Relaxed point defects in Be4WN4 (R3m)

Each is one defect in a periodic cell, named by the atoms that it adds and removes. Nearby atoms may have rearranged, and its site needn't be the most stable one. Unless it was free, the lattice is the bulk crystal's, which may come from another functional.

One interstitial N atom (Be48N49W12, charge +1), loosely relaxed in r2SCAN:
109
Lattice="-8.5371 4.9289 0 0 9.8578 0 -1.4228 -0.8215 -9.8781" pbc="T T T"
N -5.691 1.648 -9.851
N -2.845 1.647 -9.851
N -4.269 4.123 -9.874
N -1.422 4.123 -9.852
N -1.418 -0.801 -9.844
N -7.115 4.126 -9.85
N -8.531 6.591 -9.847
N -5.699 6.616 -9.797
N -2.835 6.612 -9.798
N -7.117 9.055 -9.848
N -4.265 9.051 -9.841
N -8.54 11.522 -9.848
W -4.269 2.479 -8.627
W -1.424 2.476 -8.626
W -8.537 4.944 -8.619
W -5.693 4.947 -8.623
W -2.846 4.945 -8.626
W -7.122 7.417 -8.607
W -4.269 7.416 -8.587
W -1.413 7.421 -8.607
W -8.538 9.875 -8.626
W -5.691 9.874 -8.614
W -2.846 9.874 -8.609
W -7.116 12.336 -8.627
N -2.847 1.656 -7.216
N -7.111 4.121 -7.217
N -4.27 4.112 -7.226
N -1.427 4.111 -7.222
N -8.541 6.582 -7.212
N -5.701 6.588 -7.197
N -2.84 6.591 -7.192
N -7.12 9.055 -7.209
N -4.265 9.051 -7.193
N -1.421 9.05 -7.197
N -8.527 11.519 -7.219
N -5.694 11.514 -7.217
Be -1.417 0.824 -6.427
Be -5.716 3.286 -6.438
Be -2.849 3.277 -6.447
Be -7.098 5.75 -6.42
Be -4.269 5.758 -6.438
Be -1.429 5.755 -6.443
Be -8.524 8.216 -6.433
Be -5.693 8.23 -6.414
Be -2.844 8.197 -6.364
Be -7.131 10.683 -6.424
Be -4.275 10.684 -6.429
Be -8.536 13.161 -6.421
N -1.419 0.829 -4.805
N -5.704 3.274 -4.814
N -2.847 3.274 -4.82
N -4.304 5.712 -4.841
N -1.385 5.712 -4.848
N -7.111 5.753 -4.797
N -8.527 8.203 -4.812
N -5.693 8.222 -4.796
N -7.119 10.683 -4.8
N -4.274 10.687 -4.807
N -8.536 13.15 -4.8
Be -2.847 1.631 -4.681
Be -4.28 4.076 -4.744
Be -1.413 4.076 -4.742
Be -8.527 6.569 -4.686
Be -5.688 6.578 -4.674
N -2.845 8.2 -4.719
Be -8.541 11.507 -4.674
Be -5.703 11.499 -4.69
Be -7.111 4.113 -4.643
Be -2.842 6.501 -4.56
Be -7.119 9.043 -4.644
Be -4.277 9.043 -4.638
Be -1.414 9.043 -4.636
Be -4.353 5.606 -3.158
Be -1.338 5.608 -3.163
Be -1.388 0.868 -3.113
Be -2.848 3.235 -3.135
Be -5.701 3.267 -3.109
Be -7.102 5.77 -3.107
Be -8.528 8.195 -3.108
Be -5.7 8.235 -3.117
Be -2.844 8.471 -3.052
Be -7.129 10.7 -3.108
Be -4.307 10.724 -3.114
Be -8.528 13.166 -3.119
N -2.845 6.058 -2.746
N -2.848 1.661 -2.429
N -4.313 4.017 -2.408
N -1.381 4.019 -2.412
N -7.109 4.121 -2.435
N -8.499 6.589 -2.418
N -5.657 6.588 -2.422
N -7.121 9.049 -2.433
N -4.325 9.166 -2.43
N -1.364 9.165 -2.432
N -8.572 11.518 -2.424
N -5.732 11.519 -2.417
N -2.847 7.166 -1.97
Be -4.312 2.483 -1.607
Be -1.387 2.487 -1.606
Be -2.855 4.747 -1.627
Be -5.698 4.922 -1.597
Be -8.527 4.984 -1.615
Be -7.11 7.404 -1.609
Be -8.536 9.851 -1.599
Be -5.705 9.909 -1.618
Be -2.852 10.008 -1.579
Be -7.12 12.335 -1.612
Be -4.344 7.587 -1.54
Be -1.348 7.59 -1.547

One interstitial N atom (Be48N49W12, charge +3), loosely relaxed in r2SCAN:
109
Lattice="-8.5371 4.9289 0 0 9.8578 0 -1.4228 -0.8215 -9.8781" pbc="T T T"
N -1.416 -0.805 -9.833
N -5.69 1.649 -9.841
N -2.844 1.651 -9.839
N -7.111 4.128 -9.836
N -4.265 4.13 -9.842
N -1.426 4.129 -9.834
N -8.535 6.593 -9.839
N -5.711 6.614 -9.785
N -2.817 6.616 -9.773
N -4.266 9.045 -9.824
N -7.118 9.054 -9.838
N -8.538 11.524 -9.837
W -4.265 2.477 -8.62
W -1.417 2.482 -8.625
W -8.529 4.952 -8.622
W -5.69 4.95 -8.621
W -2.839 4.95 -8.612
W -7.123 7.418 -8.606
W -4.261 7.42 -8.585
W -1.404 7.421 -8.595
W -8.534 9.879 -8.627
W -5.689 9.875 -8.618
W -2.839 9.877 -8.617
W -7.108 12.34 -8.626
N -2.843 1.658 -7.225
N -7.107 4.123 -7.223
N -4.269 4.115 -7.227
N -1.42 4.117 -7.223
N -8.538 6.588 -7.217
N -5.699 6.589 -7.208
N -2.837 6.595 -7.187
N -7.117 9.058 -7.216
N -4.265 9.058 -7.204
N -1.415 9.06 -7.206
N -8.52 11.519 -7.22
N -5.691 11.516 -7.224
Be -4.298 5.748 -6.451
Be -1.4 5.751 -6.451
Be -1.409 0.84 -6.429
Be -5.718 3.285 -6.425
Be -2.848 3.277 -6.448
Be -7.11 5.751 -6.413
Be -8.521 8.217 -6.422
Be -5.714 8.228 -6.42
Be -2.843 8.244 -6.413
Be -7.125 10.684 -6.415
Be -4.283 10.701 -6.431
Be -8.516 13.158 -6.422
N -1.419 0.829 -4.808
N -5.697 3.285 -4.802
N -2.848 3.274 -4.825
Be -4.273 4.084 -4.757
Be -1.424 4.084 -4.761
N -4.292 5.73 -4.845
N -1.405 5.73 -4.842
N -7.113 5.757 -4.793
Be -2.85 6.549 -4.778
N -8.537 8.213 -4.8
N -5.701 8.224 -4.803
N -2.849 8.221 -4.769
N -7.122 10.687 -4.793
N -4.278 10.688 -4.81
N -8.533 13.151 -4.802
Be -2.848 1.629 -4.704
Be -8.53 6.576 -4.672
Be -5.694 6.584 -4.683
Be -4.296 9.049 -4.717
Be -1.401 9.047 -4.706
Be -8.541 11.512 -4.674
Be -5.705 11.506 -4.672
Be -7.11 4.117 -4.636
Be -7.125 9.048 -4.641
Be -2.848 3.221 -3.153
Be -4.357 5.626 -3.167
Be -1.342 5.614 -3.16
Be -1.403 0.847 -3.119
Be -5.695 3.274 -3.101
Be -7.104 5.769 -3.104
Be -8.541 8.201 -3.101
Be -5.698 8.232 -3.124
Be -2.855 8.528 -3.14
Be -7.132 10.698 -3.104
Be -4.297 10.705 -3.12
Be -8.54 13.158 -3.122
N -2.85 6.128 -2.732
N -2.849 1.647 -2.416
N -4.28 4.042 -2.382
N -1.413 4.035 -2.38
N -7.111 4.119 -2.421
N -8.514 6.579 -2.41
N -5.654 6.588 -2.413
N -7.123 9.048 -2.421
N -4.3 9.125 -2.418
N -1.401 9.118 -2.419
N -8.58 11.514 -2.411
N -5.721 11.513 -2.412
N -2.843 7.086 -1.898
Be -4.309 2.445 -1.607
Be -1.388 2.444 -1.606
Be -5.696 4.938 -1.591
Be -8.514 4.976 -1.612
Be -7.114 7.41 -1.61
Be -8.534 9.861 -1.589
Be -5.718 9.906 -1.615
Be -2.85 9.975 -1.572
Be -7.119 12.34 -1.609
Be -2.843 4.555 -1.527
Be -4.375 7.59 -1.52
Be -1.317 7.578 -1.509

One interstitial N atom (Be48N49W12, charge -1), loosely relaxed in r2SCAN:
109
Lattice="-8.5371 4.9289 0 0 9.8578 0 -1.4228 -0.8215 -9.8781" pbc="T T T"
N -4.249 4.111 -9.875
N -1.43 4.121 -9.87
N -7.099 9.053 -9.874
N -5.683 11.488 -9.87
N -5.678 6.577 -9.844
W -8.567 4.907 -8.655
W -5.741 4.868 -8.678
W -7.187 7.377 -8.68
W -4.275 2.471 -8.629
W -1.454 2.473 -8.643
W -2.847 4.944 -8.618
W -4.196 7.433 -8.598
W -1.396 7.385 -8.65
W -8.533 9.84 -8.63
W -5.673 9.844 -8.618
W -2.838 9.875 -8.649
W -7.119 12.288 -8.643
N -6.233 6.259 -7.33
N -2.854 1.667 -7.219
N -7.172 4.007 -7.238
N -4.285 4.138 -7.207
N -1.422 4.111 -7.207
N -8.651 6.57 -7.239
N -2.721 6.592 -7.222
N -7.096 9.005 -7.207
N -1.418 9.038 -7.223
N -4.188 9.132 -7.221
N -8.519 11.479 -7.219
N -5.687 11.499 -7.208
N -5.13 6.895 -6.811
Be -1.443 0.846 -6.442
Be -5.699 3.33 -6.441
Be -2.848 3.296 -6.442
Be -7.325 5.628 -6.397
Be -1.379 5.764 -6.433
Be -8.503 8.184 -6.441
Be -2.812 8.233 -6.424
Be -7.105 10.671 -6.442
Be -4.234 10.709 -6.433
Be -8.525 13.112 -6.442
Be -4.06 5.781 -6.339
Be -5.56 8.379 -6.339
Be -5.596 6.626 -4.94
N -1.404 0.829 -4.804
N -5.673 3.299 -4.803
N -2.823 3.294 -4.806
N -7.076 5.771 -4.806
N -1.387 5.758 -4.794
N -8.516 8.223 -4.803
N -2.827 8.225 -4.786
N -7.095 10.693 -4.806
N -4.244 10.705 -4.793
N -8.52 13.154 -4.804
Be -1.4 4.115 -4.694
N -4.196 5.734 -4.719
N -5.668 8.285 -4.719
Be -1.405 9.046 -4.663
Be -5.673 11.516 -4.693
Be -2.822 1.658 -4.642
Be -7.091 4.122 -4.594
Be -4.246 4.112 -4.634
Be -8.513 6.584 -4.594
Be -7.098 9.052 -4.637
Be -8.511 11.512 -4.642
Be -2.801 6.582 -4.55
Be -4.237 9.068 -4.55
Be -1.414 0.824 -3.12
Be -5.667 3.283 -3.117
Be -2.826 3.304 -3.118
Be -1.383 5.738 -3.108
Be -7.039 5.793 -3.142
Be -4.279 5.768 -3.092
Be -8.526 8.236 -3.117
Be -5.681 8.196 -3.092
Be -2.816 8.231 -3.096
Be -7.088 10.685 -3.118
Be -4.258 10.719 -3.108
Be -8.53 13.149 -3.12
N -2.826 1.658 -2.451
N -7.098 4.114 -2.477
N -8.522 6.582 -2.477
N -8.513 11.509 -2.451
N -4.253 4.101 -2.424
N -1.406 4.115 -2.436
N -5.676 6.58 -2.363
N -2.813 6.585 -2.441
N -1.403 9.047 -2.442
N -7.111 9.051 -2.423
N -4.24 9.057 -2.441
N -5.676 11.51 -2.436
Be -4.253 2.487 -1.605
Be -1.417 2.48 -1.626
Be -8.519 4.939 -1.643
Be -5.693 4.935 -1.62
Be -2.824 4.935 -1.61
Be -7.109 7.388 -1.619
Be -4.26 7.398 -1.579
Be -1.409 7.393 -1.61
Be -8.509 9.858 -1.604
Be -5.674 9.872 -1.61
Be -2.839 9.869 -1.61
Be -7.097 12.317 -1.626
N -1.437 2.481 -0.011
N -5.733 4.89 -0.019
N -7.169 7.376 -0.017
N -1.401 7.382 0.001
N -2.844 9.881 0.001
N -0.011 9.852 -0.025
N -7.106 12.3 -0.011

One interstitial N atom (Be48N49W12, charge -3), loosely relaxed in r2SCAN:
109
Lattice="-8.5371 4.9289 0 0 9.8578 0 -1.4228 -0.8215 -9.8781" pbc="T T T"
N -2.822 1.649 -9.869
N -7.063 4.131 -9.872
N -1.425 4.13 -9.855
N -8.492 6.604 -9.87
N -8.519 11.52 -9.867
N -5.675 11.485 -9.854
N -4.24 4.11 -9.844
N -9.812 4.192 -9.813
N -5.651 6.596 -9.816
N -7.099 9.062 -9.844
N -2.84 6.554 -9.698
N -4.281 9.049 -9.698
W -4.255 2.441 -8.615
W -1.407 2.479 -8.624
W -5.665 4.925 -8.607
W -8.458 4.97 -8.605
W -7.098 7.422 -8.606
W -1.407 7.48 -8.633
W -2.765 9.824 -8.635
W -8.553 9.879 -8.616
W -7.093 12.336 -8.624
W -2.837 4.91 -8.541
W -4.28 7.389 -8.475
W -5.703 9.869 -8.54
N -2.847 1.626 -7.19
N -7.064 4.114 -7.191
N -4.282 4.055 -7.168
N -1.42 4.085 -7.164
N -8.507 6.613 -7.194
N -7.167 9.051 -7.167
N -1.384 9.06 -7.185
N -8.552 11.507 -7.19
N -5.71 11.514 -7.164
N -5.738 6.544 -7.14
N -2.953 6.44 -6.984
N -4.439 9.006 -6.978
Be -1.401 0.843 -6.501
Be -2.856 8.211 -6.536
Be -8.508 13.152 -6.5
Be -5.662 3.253 -6.397
Be -2.834 3.298 -6.405
Be -4.343 5.685 -6.36
Be -7.1 5.759 -6.408
Be -1.422 5.751 -6.448
Be -5.787 8.182 -6.359
Be -8.551 8.256 -6.396
Be -7.097 10.683 -6.404
Be -4.268 10.679 -6.449
Be -2.885 6.549 -5.007
Be -4.31 9.013 -5.009
N -1.422 0.888 -4.923
N -2.9 8.184 -4.95
N -8.48 13.111 -4.923
Be -2.851 1.657 -4.787
N -5.68 3.271 -4.762
N -2.85 3.296 -4.771
N -7.137 5.737 -4.781
N -1.425 5.767 -4.802
N -8.544 8.232 -4.761
Be -1.427 9.034 -4.759
N -7.107 10.671 -4.77
N -4.255 10.669 -4.802
Be -8.527 11.489 -4.783
Be -7.1 4.092 -4.713
N -4.303 5.73 -4.735
Be -8.543 6.592 -4.711
N -5.727 8.195 -4.734
Be -4.274 4.101 -4.529
Be -1.429 4.134 -4.547
Be -5.718 6.556 -4.507
Be -7.123 9.035 -4.527
Be -5.671 11.482 -4.549
Be -1.46 0.798 -3.265
Be -2.879 8.197 -3.308
Be -8.575 13.123 -3.265
Be -2.834 3.247 -3.078
Be -5.721 3.277 -3.078
Be -7.189 5.707 -3.096
Be -4.218 5.799 -3.076
Be -1.456 5.882 -3.117
Be -8.56 8.193 -3.077
Be -5.624 8.234 -3.075
N -1.464 9.013 -3.1
Be -4.171 10.585 -3.118
Be -7.14 10.709 -3.078
N -1.43 4.128 -2.462
N -5.711 6.56 -2.454
N -5.677 11.485 -2.461
N -2.829 1.613 -2.403
N -7.142 4.098 -2.433
N -4.265 4.097 -2.435
N -8.559 6.553 -2.433
N -2.839 6.6 -2.355
N -7.122 9.044 -2.435
N -4.241 9.028 -2.355
N -8.554 11.531 -2.403
Be -1.419 2.332 -1.599
Be -4.272 2.422 -1.609
Be -2.812 4.931 -1.595
Be -5.673 4.956 -1.619
Be -7.081 7.395 -1.618
Be -4.126 7.475 -1.555
N -1.412 9.043 -1.646
Be -8.575 9.876 -1.609
Be -5.672 9.886 -1.595
Be -7.226 12.392 -1.598
Be -8.537 4.929 -1.494
Be -1.457 7.42 -1.411
Be -2.84 9.815 -1.411

One interstitial Be atom (Be49N48W12, charge +2), loosely relaxed in r2SCAN:
109
Lattice="-8.5371 4.9289 0 0 9.8578 0 -1.4228 -0.8215 -9.8781" pbc="T T T"
N -2.844 1.643 -9.84
N -7.118 4.108 -9.846
N -4.265 4.114 -9.849
N -1.422 4.114 -9.849
N -8.54 6.569 -9.846
N -5.69 6.572 -9.841
N -7.108 9.036 -9.848
N -8.535 11.503 -9.84
N -5.685 11.498 -9.848
W -4.27 2.473 -8.612
W -1.423 2.473 -8.613
W -8.544 4.926 -8.618
W -5.695 4.924 -8.612
W -2.846 4.934 -8.623
W -7.12 7.389 -8.612
W -4.291 7.381 -8.577
W -1.399 7.384 -8.574
W -8.534 9.855 -8.613
W -5.687 9.856 -8.621
W -2.845 9.884 -8.572
W -7.109 12.32 -8.614
N -2.845 1.652 -7.195
N -7.124 4.107 -7.204
N -4.263 4.115 -7.206
N -1.428 4.114 -7.205
N -8.543 6.564 -7.205
N -5.698 6.568 -7.195
N -2.846 6.571 -7.192
N -7.106 9.037 -7.207
N -4.27 9.036 -7.192
N -1.422 9.037 -7.172
N -8.528 11.498 -7.195
N -5.689 11.494 -7.205
Be -1.414 0.851 -6.402
Be -5.695 3.296 -6.414
Be -2.855 3.284 -6.412
Be -7.118 5.749 -6.416
Be -4.258 5.733 -6.406
Be -1.426 5.734 -6.409
Be -8.531 8.207 -6.415
Be -5.702 8.232 -6.406
Be -2.868 8.202 -6.4
Be -7.12 10.672 -6.412
Be -4.285 10.686 -6.409
Be -8.507 13.138 -6.402
N -1.423 0.814 -4.771
N -5.697 3.292 -4.793
N -2.849 3.279 -4.789
N -1.423 5.736 -4.794
N -7.104 5.757 -4.797
N -4.262 5.75 -4.787
N -8.535 8.207 -4.793
N -5.688 8.221 -4.787
N -2.839 8.219 -4.77
Be -1.423 9.037 -4.776
N -7.122 10.68 -4.79
N -4.282 10.687 -4.794
N -8.543 13.148 -4.772
Be -1.424 4.088 -4.677
Be -5.676 6.581 -4.691
Be -5.709 11.51 -4.677
Be -2.851 1.637 -4.635
Be -7.117 4.115 -4.627
Be -4.269 4.106 -4.644
Be -8.532 6.566 -4.627
Be -2.839 6.57 -4.631
Be -7.116 9.037 -4.644
Be -4.267 9.043 -4.631
Be -8.545 11.499 -4.635
Be -1.424 0.81 -3.082
Be -5.693 3.291 -3.106
Be -2.851 3.281 -3.106
Be -4.266 5.749 -3.106
Be -1.423 5.68 -3.137
Be -7.051 5.787 -3.14
Be -8.533 8.211 -3.106
Be -5.691 8.218 -3.106
Be -2.838 8.22 -3.081
Be -7.121 10.677 -3.106
Be -4.329 10.714 -3.137
Be -8.547 13.149 -3.082
N -2.867 1.645 -2.428
N -7.102 4.124 -2.431
N -4.27 4.107 -2.419
N -1.423 4.087 -2.413
N -8.517 6.574 -2.431
N -5.676 6.581 -2.409
N -2.838 6.553 -2.428
N -7.116 9.036 -2.419
N -4.281 9.053 -2.428
N -8.546 11.481 -2.429
N -5.709 11.511 -2.413
N -1.423 9.036 -2.305
Be -8.34 5.043 -1.653
Be -1.422 7.169 -1.652
Be -3.04 9.971 -1.652
Be -4.288 2.487 -1.598
Be -1.424 2.483 -1.593
Be -5.663 4.934 -1.597
Be -2.857 4.902 -1.599
Be -7.096 7.415 -1.597
Be -4.286 7.383 -1.593
Be -8.527 9.83 -1.598
Be -5.72 9.862 -1.598
Be -7.099 12.312 -1.593
Be -1.42 9.038 -0.632
N -1.42 7.444 -0.011
N -2.8 9.834 -0.011
N -0.04 9.836 -0.01

One interstitial W atom (Be48N48W13, charge +4), loosely relaxed in r2SCAN:
109
Lattice="-8.5371 4.9289 0 0 9.8578 0 -1.4228 -0.8215 -9.8781" pbc="T T T"
N -1.423 -0.809 -9.863
N -4.27 4.12 -9.852
N -5.706 6.568 -9.861
N -2.828 6.573 -9.859
N -7.115 9.048 -9.867
N -4.268 9.016 -9.87
W -1.417 2.488 -8.68
W -7.121 12.334 -8.676
W -4.266 2.473 -8.644
W -8.549 4.937 -8.631
W -5.67 4.918 -8.584
W -2.871 4.922 -8.589
W -7.117 7.425 -8.616
W -4.271 7.4 -8.579
W -1.417 7.432 -8.607
W -8.525 9.87 -8.629
W -5.698 9.869 -8.639
W -2.841 9.874 -8.632
N -2.83 1.672 -7.255
N -5.71 11.519 -7.255
N -7.125 4.102 -7.241
N -4.268 4.106 -7.206
N -1.414 4.114 -7.239
N -8.543 6.594 -7.249
N -5.693 6.582 -7.19
N -2.85 6.583 -7.196
N -4.28 9.04 -7.219
N -7.113 9.051 -7.232
N -1.418 9.057 -7.217
N -8.528 11.517 -7.236
Be -1.424 0.884 -6.473
Be -2.847 8.212 -6.458
Be -4.275 10.726 -6.479
Be -5.707 3.286 -6.434
Be -2.837 3.303 -6.442
Be -7.124 5.723 -6.422
Be -4.248 5.779 -6.376
Be -1.436 5.78 -6.405
Be -8.55 8.236 -6.436
Be -5.75 8.211 -6.408
Be -7.109 10.663 -6.428
Be -8.463 13.122 -6.421
N -1.424 0.845 -4.858
N -2.844 8.268 -4.859
Be -4.308 9.058 -4.881
Be -1.38 9.059 -4.9
N -4.268 10.704 -4.864
Be -2.845 1.672 -4.763
N -5.692 3.289 -4.833
N -2.844 3.31 -4.832
N -7.123 5.742 -4.812
N -4.276 5.772 -4.773
N -1.414 5.773 -4.788
N -8.539 8.22 -4.834
N -5.684 8.208 -4.786
N -7.108 10.672 -4.814
N -8.544 13.133 -4.794
Be -4.269 4.126 -4.701
Be -1.423 4.13 -4.692
Be -8.53 6.577 -4.728
Be -5.707 6.569 -4.736
Be -8.523 11.497 -4.724
Be -5.701 11.504 -4.729
Be -7.126 4.095 -4.578
Be -2.844 6.615 -4.565
Be -7.105 9.026 -4.583
Be -2.84 8.848 -3.378
Be -1.422 0.884 -3.178
Be -5.639 3.239 -3.201
Be -2.847 3.286 -3.164
Be -8.587 8.169 -3.201
Be -4.269 10.744 -3.18
Be -7.146 5.742 -3.127
Be -4.357 5.73 -3.089
Be -1.336 5.729 -3.092
Be -5.593 8.155 -3.064
Be -7.083 10.67 -3.129
Be -8.638 13.087 -3.066
N -2.847 1.736 -2.454
N -7.134 4.072 -2.483
N -2.843 6.306 -2.512
N -8.568 6.575 -2.458
N -7.096 9.001 -2.482
N -5.66 11.503 -2.458
N -4.298 4.073 -2.442
N -1.393 4.076 -2.445
N -5.782 6.511 -2.384
N -4.205 9.161 -2.418
N -1.485 9.162 -2.411
N -8.446 11.441 -2.388
Be -5.739 4.753 -1.698
Be -7.252 7.438 -1.73
Be -8.488 9.683 -1.7
Be -6.976 12.368 -1.733
Be -4.277 2.498 -1.64
Be -1.415 2.499 -1.642
Be -2.848 4.793 -1.617
Be -8.586 4.951 -1.627
Be -5.645 9.88 -1.63
Be -2.849 10.222 -1.577
W -2.847 7.789 -1.464
Be -5.569 6.641 -0.753
Be -0.122 6.646 -0.755
N -7.054 7.385 -0.055
N -7.171 12.316 -0.055
N -4.269 2.472 -0.005
N -1.417 2.475 -0.006
N -5.679 5 -0.04
N -0.008 5.008 -0.044

One interstitial W atom (Be48N48W13, charge +5, atomic moments summing to 0.9 μB), loosely relaxed in r2SCAN:
109
Lattice="-8.5371 4.9289 0 0 9.8578 0 -1.4228 -0.8215 -9.8781" pbc="T T T"
N -1.428 -0.81 -9.86
N -4.268 4.12 -9.854
N -5.685 6.575 -9.867
N -2.849 6.58 -9.864
N -7.108 9.048 -9.864
N -4.266 9.021 -9.852
W -1.416 2.487 -8.68
W -7.122 12.338 -8.677
W -4.268 2.473 -8.643
W -8.551 4.939 -8.626
W -5.671 4.917 -8.589
W -2.867 4.923 -8.593
W -7.115 7.429 -8.61
W -1.417 7.433 -8.604
W -8.526 9.872 -8.627
W -5.699 9.874 -8.63
W -2.839 9.879 -8.626
W -4.275 7.407 -8.55
N -2.828 1.676 -7.254
N -8.543 6.595 -7.251
N -5.711 11.523 -7.254
N -7.122 4.103 -7.246
N -4.267 4.113 -7.214
N -1.414 4.116 -7.243
N -5.698 6.578 -7.189
N -2.845 6.579 -7.197
N -7.114 9.05 -7.234
N -4.28 9.051 -7.203
N -1.416 9.058 -7.214
N -8.528 11.517 -7.239
Be -1.424 0.896 -6.469
Be -2.836 8.211 -6.471
Be -4.274 10.74 -6.473
Be -5.708 3.285 -6.431
Be -2.834 3.303 -6.44
Be -7.125 5.719 -6.42
Be -4.249 5.765 -6.377
Be -1.435 5.773 -6.403
Be -8.553 8.237 -6.432
Be -5.777 8.202 -6.406
Be -7.106 10.664 -6.426
Be -8.446 13.112 -6.424
N -2.843 8.268 -4.878
Be -4.318 9.049 -4.946
Be -1.368 9.05 -4.947
N -4.266 10.695 -4.854
N -1.425 0.836 -4.849
Be -2.845 1.668 -4.761
N -5.689 3.286 -4.831
N -2.844 3.304 -4.831
N -7.123 5.739 -4.812
N -4.273 5.771 -4.772
N -1.416 5.772 -4.785
N -8.542 8.216 -4.831
N -5.688 8.202 -4.789
N -7.109 10.669 -4.813
N -8.539 13.128 -4.799
Be -4.266 4.123 -4.699
Be -1.425 4.127 -4.687
Be -8.528 6.573 -4.73
Be -5.707 6.564 -4.744
Be -8.522 11.492 -4.734
Be -5.702 11.5 -4.726
Be -7.124 4.093 -4.583
Be -2.844 6.616 -4.592
Be -7.107 9.024 -4.585
Be -2.844 8.911 -3.446
Be -1.412 0.894 -3.17
Be -5.637 3.239 -3.201
Be -2.848 3.284 -3.165
Be -8.589 8.166 -3.201
Be -4.279 10.752 -3.172
Be -7.142 5.74 -3.131
Be -4.362 5.732 -3.093
Be -1.33 5.732 -3.095
Be -5.601 8.145 -3.075
Be -7.088 10.67 -3.132
Be -8.629 13.075 -3.077
N -2.847 1.729 -2.45
N -7.139 4.071 -2.478
N -2.844 6.346 -2.499
N -7.093 9 -2.478
N -5.659 11.495 -2.452
N -4.293 4.077 -2.439
N -1.398 4.081 -2.443
N -5.78 6.51 -2.381
N -8.571 6.567 -2.45
N -4.177 9.13 -2.411
N -1.515 9.133 -2.41
N -8.449 11.441 -2.384
Be -5.739 4.753 -1.699
Be -7.254 7.436 -1.727
Be -8.489 9.683 -1.701
Be -6.975 12.366 -1.73
Be -4.278 2.501 -1.634
Be -1.414 2.502 -1.635
Be -2.847 4.783 -1.615
Be -8.562 4.947 -1.622
Be -5.671 9.876 -1.625
Be -2.849 10.24 -1.552
W -2.845 7.809 -1.438
Be -5.58 6.636 -0.751
Be -0.111 6.639 -0.752
N -7.05 7.386 -0.052
N -7.176 12.318 -0.051
N -4.269 2.474 0.001
N -1.418 2.475 0
N -5.679 5.003 -0.04
N -0.009 5.007 -0.042

One interstitial W atom (Be48N48W13, charge +3, atomic moments summing to 2.8 μB), loosely relaxed in r2SCAN:
109
Lattice="-8.5371 4.9289 0 0 9.8578 0 -1.4228 -0.8215 -9.8781" pbc="T T T"
N -4.268 4.122 -9.865
N -1.428 9.03 -9.876
N -5.724 6.529 -9.835
N -2.812 6.531 -9.834
W -4.27 2.462 -8.652
W -1.419 2.467 -8.684
W -7.118 12.325 -8.681
W -8.552 4.936 -8.632
W -5.676 4.899 -8.576
W -2.861 4.904 -8.582
W -7.12 7.418 -8.597
W -1.422 7.418 -8.594
W -8.522 9.866 -8.627
W -5.703 9.863 -8.644
W -2.838 9.863 -8.642
W -4.272 7.373 -8.548
N -2.832 1.661 -7.262
N -5.708 11.51 -7.259
N -7.129 4.089 -7.239
N -4.266 4.085 -7.205
N -1.41 4.096 -7.242
N -8.547 6.584 -7.244
N -5.699 6.569 -7.175
N -2.844 6.567 -7.187
N -7.111 9.047 -7.227
N -4.279 9.038 -7.22
N -1.419 9.051 -7.223
N -8.521 11.51 -7.234
Be -1.428 0.877 -6.472
Be -4.268 10.711 -6.48
Be -5.693 3.281 -6.431
Be -2.843 3.299 -6.428
Be -7.125 5.716 -6.422
Be -4.231 5.772 -6.362
Be -1.449 5.777 -6.392
Be -8.561 8.242 -6.431
Be -5.738 8.212 -6.407
Be -2.845 8.197 -6.45
Be -7.112 10.66 -6.429
Be -8.468 13.12 -6.423
N -1.423 0.853 -4.864
N -2.843 8.264 -4.872
Be -1.378 9.062 -4.854
N -4.27 10.711 -4.871
N -5.694 3.287 -4.832
N -2.844 3.315 -4.821
N -7.127 5.739 -4.813
N -4.288 5.767 -4.779
N -1.402 5.769 -4.796
Be -5.705 6.562 -4.751
N -8.537 8.219 -4.833
N -5.689 8.203 -4.796
Be -4.31 9.062 -4.831
N -7.105 10.671 -4.816
N -8.539 13.127 -4.806
Be -2.846 1.678 -4.737
Be -4.273 4.135 -4.658
Be -1.42 4.139 -4.652
Be -8.529 6.58 -4.738
Be -8.525 11.49 -4.733
Be -5.702 11.506 -4.734
Be -7.127 4.091 -4.579
Be -7.103 9.024 -4.582
Be -2.844 6.595 -4.445
Be -2.837 8.724 -3.39
Be -1.405 0.881 -3.188
Be -5.646 3.243 -3.2
Be -8.582 8.171 -3.2
Be -4.285 10.743 -3.189
Be -2.847 3.311 -3.145
Be -7.14 5.747 -3.129
Be -4.314 5.798 -3.077
Be -1.378 5.795 -3.078
Be -5.583 8.157 -3.079
Be -7.089 10.675 -3.131
Be -8.649 13.089 -3.08
N -2.844 6.392 -2.586
N -2.847 1.738 -2.471
N -7.129 4.076 -2.487
N -4.303 4.077 -2.453
N -1.388 4.08 -2.457
N -8.562 6.58 -2.458
N -7.101 9.006 -2.486
N -4.226 9.161 -2.502
N -1.461 9.162 -2.496
N -5.667 11.507 -2.46
N -5.788 6.52 -2.382
N -8.441 11.448 -2.386
Be -4.274 2.514 -1.65
Be -1.417 2.513 -1.652
Be -5.724 4.762 -1.719
Be -2.847 4.934 -1.663
Be -7.241 7.44 -1.735
Be -8.502 9.69 -1.72
Be -5.647 9.876 -1.651
Be -6.988 12.369 -1.737
Be -8.585 4.947 -1.649
Be -2.849 10.233 -1.614
W -2.844 7.953 -1.277
Be -5.561 6.636 -0.762
Be -0.129 6.636 -0.763
N -7.047 7.378 -0.056
N -7.178 12.307 -0.055
N -4.268 2.465 -0.013
N -1.421 2.465 -0.014
N -5.682 4.994 -0.046
N -2.847 9.833 -0.008
N -8.542 9.925 -0.049
N -5.685 9.852 0
